Relaxed structures from a DFT study of SiH3 adsorbed on Si-terminated tetragonal MoSi2(112) precovered with 14.5 F per nm²

They can include metastable forms and reference structures, such as a clean host or a free molecule. Learned potentials proposed many of the starting structures, and made any amorphous part.

A slab (F18H3Mo24Si61), relaxed in rev-vdW-DF2 with the first 48 atoms held:
106
Lattice="12.8556 0 0 -3.222 9.6417 0 0 0 25" pbc="T T F"
Si 3.178 3.18 6
Si 9.606 3.18 6
Si -0.039 6.394 6
Si 6.389 6.394 6
Si 3.172 9.608 6
Si 9.6 9.608 6
Si 5.609 2.397 6.673
Si 12.036 2.397 6.673
Si 2.392 5.611 6.673
Si 8.82 5.611 6.673
Si -0.825 8.825 6.673
Si 5.603 8.825 6.673
Mo 1.581 1.583 7.321
Mo 8.009 1.583 7.321
Mo 4.793 4.797 7.321
Mo 11.22 4.797 7.321
Mo 1.576 8.011 7.321
Mo 8.004 8.011 7.321
Si 3.982 0.769 7.968
Si 10.41 0.769 7.968
Si 0.765 3.983 7.968
Si 7.193 3.983 7.968
Si 3.977 7.197 7.968
Si 10.404 7.197 7.968
Si 3.196 3.199 8.641
Si 9.624 3.199 8.641
Si -0.02 6.413 8.641
Si 6.407 6.413 8.641
Si 3.191 9.627 8.641
Si 9.619 9.627 8.641
Mo 5.597 2.385 9.289
Mo 12.024 2.385 9.289
Mo 2.38 5.599 9.289
Mo 8.808 5.599 9.289
Mo -0.836 8.813 9.289
Mo 5.591 8.813 9.289
Si 1.57 1.571 9.937
Si 7.997 1.571 9.937
Si 4.781 4.785 9.937
Si 11.209 4.785 9.937
Si 1.564 7.999 9.937
Si 7.992 7.999 9.937
Si 4 0.787 10.609
Si 10.428 0.787 10.609
Si 0.784 4.001 10.609
Si 7.212 4.001 10.609
Si 3.995 7.215 10.609
Si 10.423 7.215 10.609
Mo 3.197 3.195 11.237
Mo 9.608 3.172 11.198
Mo 6.378 6.393 11.218
Mo 3.177 9.596 11.211
Mo 9.598 9.617 11.232
Mo -0.026 6.42 11.292
Si 5.565 2.372 11.885
Si 2.422 5.573 11.947
Si 5.592 8.721 11.944
Si 11.98 2.384 12.021
Si 8.743 5.538 12.046
Si -0.893 8.83 12.034
Si 8.002 1.56 12.392
Si 8.001 8.035 12.448
Si 1.602 1.63 12.478
Si 11.183 4.81 12.479
Si 1.65 8.062 12.534
Si 4.891 4.847 12.644
Mo 4.046 0.83 13.159
Mo 10.379 0.827 13.216
Mo 7.228 3.837 13.172
Mo 0.835 4.071 13.151
Mo 10.369 7.266 13.237
Mo 3.964 7.199 13.256
Si -0.297 6.219 13.851
Si 2.896 2.874 14.079
Si 2.835 9.336 14.31
Si 5.291 9.196 14.416
Si 5.652 2.419 14.473
Si 8.737 2.42 14.507
Si 8.741 9.063 14.469
Si 2.358 5.627 14.578
F 0.019 2.983 14.973
F 9.232 6.144 15.025
F -0.094 9.548 15.03
Si 11.36 2.262 15.051
Si 7.869 5.173 15.121
F 0.52 7.049 15.088
Si -1.508 8.663 15.081
F 0.781 0.43 15.303
F 10.59 3.721 15.297
Si 4.913 6.403 15.417
F 6.714 6.551 15.497
F 2.723 2.702 15.695
F 4.945 4.828 15.821
F 2.474 9.043 15.866
F 8.461 8.536 15.964
F 5.594 9.094 16
F 8.516 2.123 16.075
F 5.611 2.266 16.072
F 11.436 1.698 16.539
F -1.48 8.093 16.564
F 7.977 4.747 16.651
F 4.538 6.993 16.849
H 0.597 4.718 16.964
Si 1.926 5.399 16.951
H 1.809 6.777 17.493
H 2.955 4.592 17.651

A slab (F18H3Mo24Si61), relaxed in rev-vdW-DF2 with the first 48 atoms held:
106
Lattice="12.8556 0 0 -3.222 9.6417 0 0 0 25" pbc="T T F"
Si 3.178 3.18 6
Si 9.606 3.18 6
Si -0.039 6.394 6
Si 6.389 6.394 6
Si 3.172 9.608 6
Si 9.6 9.608 6
Si 5.609 2.397 6.673
Si 12.036 2.397 6.673
Si 2.392 5.611 6.673
Si 8.82 5.611 6.673
Si -0.825 8.825 6.673
Si 5.603 8.825 6.673
Mo 1.581 1.583 7.321
Mo 8.009 1.583 7.321
Mo 4.793 4.797 7.321
Mo 11.22 4.797 7.321
Mo 1.576 8.011 7.321
Mo 8.004 8.011 7.321
Si 3.982 0.769 7.968
Si 10.41 0.769 7.968
Si 0.765 3.983 7.968
Si 7.193 3.983 7.968
Si 3.977 7.197 7.968
Si 10.404 7.197 7.968
Si 3.196 3.199 8.641
Si 9.624 3.199 8.641
Si -0.02 6.413 8.641
Si 6.407 6.413 8.641
Si 3.191 9.627 8.641
Si 9.619 9.627 8.641
Mo 5.597 2.385 9.289
Mo 12.024 2.385 9.289
Mo 2.38 5.599 9.289
Mo 8.808 5.599 9.289
Mo -0.836 8.813 9.289
Mo 5.591 8.813 9.289
Si 1.57 1.571 9.937
Si 7.997 1.571 9.937
Si 4.781 4.785 9.937
Si 11.209 4.785 9.937
Si 1.564 7.999 9.937
Si 7.992 7.999 9.937
Si 4 0.787 10.609
Si 10.428 0.787 10.609
Si 0.784 4.001 10.609
Si 7.212 4.001 10.609
Si 3.995 7.215 10.609
Si 10.423 7.215 10.609
Mo 3.181 3.186 11.223
Mo 9.59 3.183 11.245
Mo -0.036 6.4 11.242
Mo 6.393 6.376 11.232
Mo 3.182 9.61 11.229
Mo 9.602 9.603 11.245
Si 2.337 5.618 11.909
Si 5.575 2.372 11.95
Si 11.966 2.376 12.023
Si 5.604 8.748 11.964
Si -0.864 8.793 12.046
Si 8.759 5.534 12.061
Si 8.02 7.989 12.429
Si 1.582 1.582 12.471
Si 7.986 1.556 12.491
Si 4.792 4.777 12.483
Si 11.236 4.842 12.485
Si 1.615 8.061 12.493
Mo 3.971 7.18 13.115
Mo 4.049 0.823 13.186
Mo 10.407 0.771 13.233
Mo 0.814 4.072 13.169
Mo 7.18 3.966 13.276
Mo -2.419 7.263 13.279
Si 2.983 3.015 13.739
Si 3.133 9.53 13.792
Si -0.417 5.982 14.326
Si 8.972 2.557 14.434
Si 5.598 5.91 14.436
Si 8.804 8.989 14.405
Si 2.349 5.834 14.543
Si 5.304 9.095 14.63
Si 11.454 2.071 15.043
F 0.009 2.95 14.999
F 0.961 6.996 15.021
F 0.084 9.353 15.05
F 6.143 2.989 15.122
Si 8.137 5.308 15.096
F 9.578 6.128 15.078
Si -1.456 8.699 15.113
F 10.454 3.524 15.213
F 7.199 6.768 15.238
F 1.072 0.554 15.324
Si 4.983 1.827 15.355
F -0.803 5.482 15.816
F 8.483 2.165 15.929
F 5.265 5.373 15.926
F 8.664 8.66 15.985
F 2.535 5.366 16.07
F 3.934 2.598 16.309
F 5.656 0.846 16.438
F 11.458 1.661 16.58
F 8.115 4.854 16.618
F -1.437 8.12 16.594
Si 5.114 8.728 16.983
H 3.815 8.008 17.133
H 6.241 7.857 17.413
H 8.349 0.37 17.729

A slab (F18H3Mo24Si61), relaxed in rev-vdW-DF2 with the first 48 atoms held:
106
Lattice="12.8556 0 0 -3.222 9.6417 0 0 0 25" pbc="T T F"
Si 3.178 3.18 6
Si 9.606 3.18 6
Si -0.039 6.394 6
Si 6.389 6.394 6
Si 3.172 9.608 6
Si 9.6 9.608 6
Si 5.609 2.397 6.673
Si 12.036 2.397 6.673
Si 2.392 5.611 6.673
Si 8.82 5.611 6.673
Si -0.825 8.825 6.673
Si 5.603 8.825 6.673
Mo 1.581 1.583 7.321
Mo 8.009 1.583 7.321
Mo 4.793 4.797 7.321
Mo 11.22 4.797 7.321
Mo 1.576 8.011 7.321
Mo 8.004 8.011 7.321
Si 3.982 0.769 7.968
Si 10.41 0.769 7.968
Si 0.765 3.983 7.968
Si 7.193 3.983 7.968
Si 3.977 7.197 7.968
Si 10.404 7.197 7.968
Si 3.196 3.199 8.641
Si 9.624 3.199 8.641
Si -0.02 6.413 8.641
Si 6.407 6.413 8.641
Si 3.191 9.627 8.641
Si 9.619 9.627 8.641
Mo 5.597 2.385 9.289
Mo 12.024 2.385 9.289
Mo 2.38 5.599 9.289
Mo 8.808 5.599 9.289
Mo -0.836 8.813 9.289
Mo 5.591 8.813 9.289
Si 1.57 1.571 9.937
Si 7.997 1.571 9.937
Si 4.781 4.785 9.937
Si 11.209 4.785 9.937
Si 1.564 7.999 9.937
Si 7.992 7.999 9.937
Si 4 0.787 10.609
Si 10.428 0.787 10.609
Si 0.784 4.001 10.609
Si 7.212 4.001 10.609
Si 3.995 7.215 10.609
Si 10.423 7.215 10.609
Mo 3.186 3.186 11.221
Mo 9.594 3.177 11.224
Mo -0.033 6.407 11.236
Mo 6.391 6.382 11.217
Mo 3.179 9.608 11.208
Mo 9.597 9.609 11.238
Si 5.559 2.366 11.89
Si 2.35 5.6 11.918
Si 5.588 8.733 11.932
Si 11.967 2.376 12.035
Si -0.86 8.789 12.039
Si 8.767 5.538 12.057
Si 7.995 1.571 12.43
Si 8.022 8.002 12.435
Si 1.605 1.612 12.469
Si -1.61 4.848 12.482
Si 4.81 4.794 12.462
Si 1.662 8.089 12.531
Mo 4.049 0.841 13.159
Mo 10.369 0.78 13.234
Mo 7.167 3.93 13.239
Mo 0.826 4.061 13.171
Mo 4.002 7.162 13.156
Mo 10.419 7.254 13.261
Si 2.829 2.83 14.133
Si -0.432 5.992 14.328
Si 8.775 9.015 14.438
Si 2.896 9.309 14.427
Si 5.697 2.294 14.476
Si 8.772 2.445 14.534
Si 2.334 5.742 14.518
Si 5.542 5.782 14.549
Si 5.333 9.033 14.453
F -0.071 2.979 14.987
F 9.487 6.101 15.031
F 0.86 7.039 14.962
F -0.03 9.5 14.999
Si 11.362 2.116 15.068
Si 8.085 5.205 15.109
Si -1.487 8.687 15.08
F 0.876 0.486 15.271
F 10.372 3.503 15.294
F 7.075 6.625 15.339
F 2.693 2.663 15.739
F -0.846 5.475 15.801
F 5.124 5.219 16
F 8.583 8.569 15.974
F 5.582 8.754 16.029
F 8.423 2.015 16.052
F 5.532 2.371 16.079
F 2.439 5.427 16.088
F 11.442 1.63 16.579
F 8.155 4.748 16.629
F -1.416 8.159 16.577
Si 2.622 9.094 16.82
H 2.963 7.673 17.104
H 1.228 9.405 17.23
H 6.813 0.374 17.462

A slab (F18H3Mo24Si61), relaxed in rev-vdW-DF2 with the first 48 atoms held:
106
Lattice="12.8556 0 0 -3.222 9.6417 0 0 0 25" pbc="T T F"
Si 3.178 3.18 6
Si 9.606 3.18 6
Si -0.039 6.394 6
Si 6.389 6.394 6
Si 3.172 9.608 6
Si 9.6 9.608 6
Si 5.609 2.397 6.673
Si 12.036 2.397 6.673
Si 2.392 5.611 6.673
Si 8.82 5.611 6.673
Si -0.825 8.825 6.673
Si 5.603 8.825 6.673
Mo 1.581 1.583 7.321
Mo 8.009 1.583 7.321
Mo 4.793 4.797 7.321
Mo 11.22 4.797 7.321
Mo 1.576 8.011 7.321
Mo 8.004 8.011 7.321
Si 3.982 0.769 7.968
Si 10.41 0.769 7.968
Si 0.765 3.983 7.968
Si 7.193 3.983 7.968
Si 3.977 7.197 7.968
Si 10.404 7.197 7.968
Si 3.196 3.199 8.641
Si 9.624 3.199 8.641
Si -0.02 6.413 8.641
Si 6.407 6.413 8.641
Si 3.191 9.627 8.641
Si 9.619 9.627 8.641
Mo 5.597 2.385 9.289
Mo 12.024 2.385 9.289
Mo 2.38 5.599 9.289
Mo 8.808 5.599 9.289
Mo -0.836 8.813 9.289
Mo 5.591 8.813 9.289
Si 1.57 1.571 9.937
Si 7.997 1.571 9.937
Si 4.781 4.785 9.937
Si 11.209 4.785 9.937
Si 1.564 7.999 9.937
Si 7.992 7.999 9.937
Si 4 0.787 10.609
Si 10.428 0.787 10.609
Si 0.784 4.001 10.609
Si 7.212 4.001 10.609
Si 3.995 7.215 10.609
Si 10.423 7.215 10.609
Mo 9.602 3.174 11.228
Mo -0.043 6.402 11.235
Mo 6.395 6.395 11.207
Mo 3.188 9.606 11.202
Mo 9.591 9.61 11.221
Mo 3.195 3.201 11.278
Si 5.577 8.747 11.914
Si 11.965 2.347 12.049
Si 5.587 2.369 11.953
Si 8.781 5.543 11.962
Si 2.33 5.628 12.034
Si -0.873 8.79 12.038
Si 8.015 8.025 12.396
Si 1.575 1.593 12.476
Si 8.014 1.554 12.474
Si 4.842 4.825 12.484
Si 11.237 4.823 12.459
Si 1.661 8.074 12.508
Mo 4.032 0.816 13.123
Mo 10.387 0.728 13.244
Mo 0.773 4.042 13.214
Mo 7.221 3.964 13.184
Mo 4.079 7.201 13.181
Mo 10.357 7.235 13.257
Si 3.001 2.962 13.867
Si 2.952 9.381 14.189
Si 8.84 2.59 14.538
Si 5.91 5.789 14.457
Si -0.809 5.876 14.466
Si 8.765 8.895 14.488
Si 5.448 8.986 14.502
Si 5.886 2.176 14.569
Si 8.681 5.707 14.585
F -0.034 2.867 15.009
F 3.135 6.324 15.045
F 0.021 9.392 14.957
Si 11.4 1.998 15.078
Si 1.758 5.403 15.062
F 7.259 6.821 15.1
Si -1.486 8.666 15.07
F 10.431 3.452 15.206
F 3.62 3.676 15.234
F 0.773 6.847 15.156
F 0.988 0.502 15.286
F 2.538 8.891 15.698
F -1.048 5.383 15.981
F 5.415 5.474 15.957
F 8.504 2.18 16.071
F 8.956 5.348 16.128
F 8.614 8.654 16.075
F 5.489 8.86 16.105
F 11.419 1.622 16.619
F 1.695 4.94 16.577
F -1.388 8.134 16.567
Si 5.619 2.059 16.948
H 4.201 1.641 17.157
H 6.557 1.063 17.522
H 5.866 3.425 17.481

A slab (F18Mo24Si60), relaxed in rev-vdW-DF2 with the first 48 atoms held:
102
Lattice="12.8556 0 0 -3.222 9.6417 0 0 0 25" pbc="T T F"
Si 3.178 3.18 6
Si 9.606 3.18 6
Si -0.039 6.394 6
Si 6.389 6.394 6
Si 3.172 9.608 6
Si 9.6 9.608 6
Si 5.609 2.397 6.673
Si 12.036 2.397 6.673
Si 2.392 5.611 6.673
Si 8.82 5.611 6.673
Si -0.825 8.825 6.673
Si 5.603 8.825 6.673
Mo 1.581 1.583 7.321
Mo 8.009 1.583 7.321
Mo 4.793 4.797 7.321
Mo 11.22 4.797 7.321
Mo 1.576 8.011 7.321
Mo 8.004 8.011 7.321
Si 3.982 0.769 7.968
Si 10.41 0.769 7.968
Si 0.765 3.983 7.968
Si 7.193 3.983 7.968
Si 3.977 7.197 7.968
Si 10.404 7.197 7.968
Si 3.196 3.199 8.641
Si 9.624 3.199 8.641
Si -0.02 6.413 8.641
Si 6.407 6.413 8.641
Si 3.191 9.627 8.641
Si 9.619 9.627 8.641
Mo 5.597 2.385 9.289
Mo 12.024 2.385 9.289
Mo 2.38 5.599 9.289
Mo 8.808 5.599 9.289
Mo -0.836 8.813 9.289
Mo 5.591 8.813 9.289
Si 1.57 1.571 9.937
Si 7.997 1.571 9.937
Si 4.781 4.785 9.937
Si 11.209 4.785 9.937
Si 1.564 7.999 9.937
Si 7.992 7.999 9.937
Si 4 0.787 10.609
Si 10.428 0.787 10.609
Si 0.784 4.001 10.609
Si 7.212 4.001 10.609
Si 3.995 7.215 10.609
Si 10.423 7.215 10.609
Mo 3.175 3.188 11.202
Mo -0.038 6.403 11.239
Mo 6.39 6.373 11.24
Mo 3.181 9.604 11.217
Mo 9.594 3.172 11.255
Mo 9.598 9.607 11.25
Si 5.57 2.378 11.936
Si 2.336 5.626 11.895
Si 5.633 8.736 11.851
Si 11.989 2.377 12.01
Si -0.868 8.81 12.045
Si 8.763 5.525 12.063
Si 8.034 7.975 12.433
Si 1.615 1.626 12.504
Si 7.959 1.57 12.499
Si 4.759 4.749 12.54
Si -1.61 4.839 12.49
Si 1.605 8.06 12.491
Mo 3.976 7.208 13.15
Mo 4.043 0.835 13.179
Mo 0.813 4.063 13.151
Mo 10.43 0.777 13.255
Mo 7.183 3.966 13.29
Mo -2.409 7.261 13.274
Si 3.111 3.145 13.737
Si 3.069 9.578 13.778
Si -0.398 5.984 14.322
Si 5.317 9.106 14.253
Si 8.867 9.004 14.38
Si 8.971 2.563 14.453
Si 2.369 5.74 14.524
Si 5.606 5.894 14.462
F 0.026 2.963 15.008
F 0.943 6.995 14.975
Si 11.476 2.085 15.074
F 6.131 2.995 15.144
Si 8.132 5.316 15.112
F 9.568 6.138 15.081
Si -1.435 8.683 15.108
F 0.089 9.361 15.052
F 1.069 0.538 15.304
F 10.447 3.511 15.266
F 7.168 6.765 15.29
Si 4.963 1.839 15.367
F -0.801 5.478 15.806
F 8.482 2.067 15.917
F 5.236 5.373 15.945
F 8.672 8.662 15.95
F 2.516 5.379 16.082
F 5.683 0.813 16.383
F 3.93 2.546 16.377
F 11.501 1.657 16.602
F 8.128 4.832 16.624
F -1.427 8.117 16.593
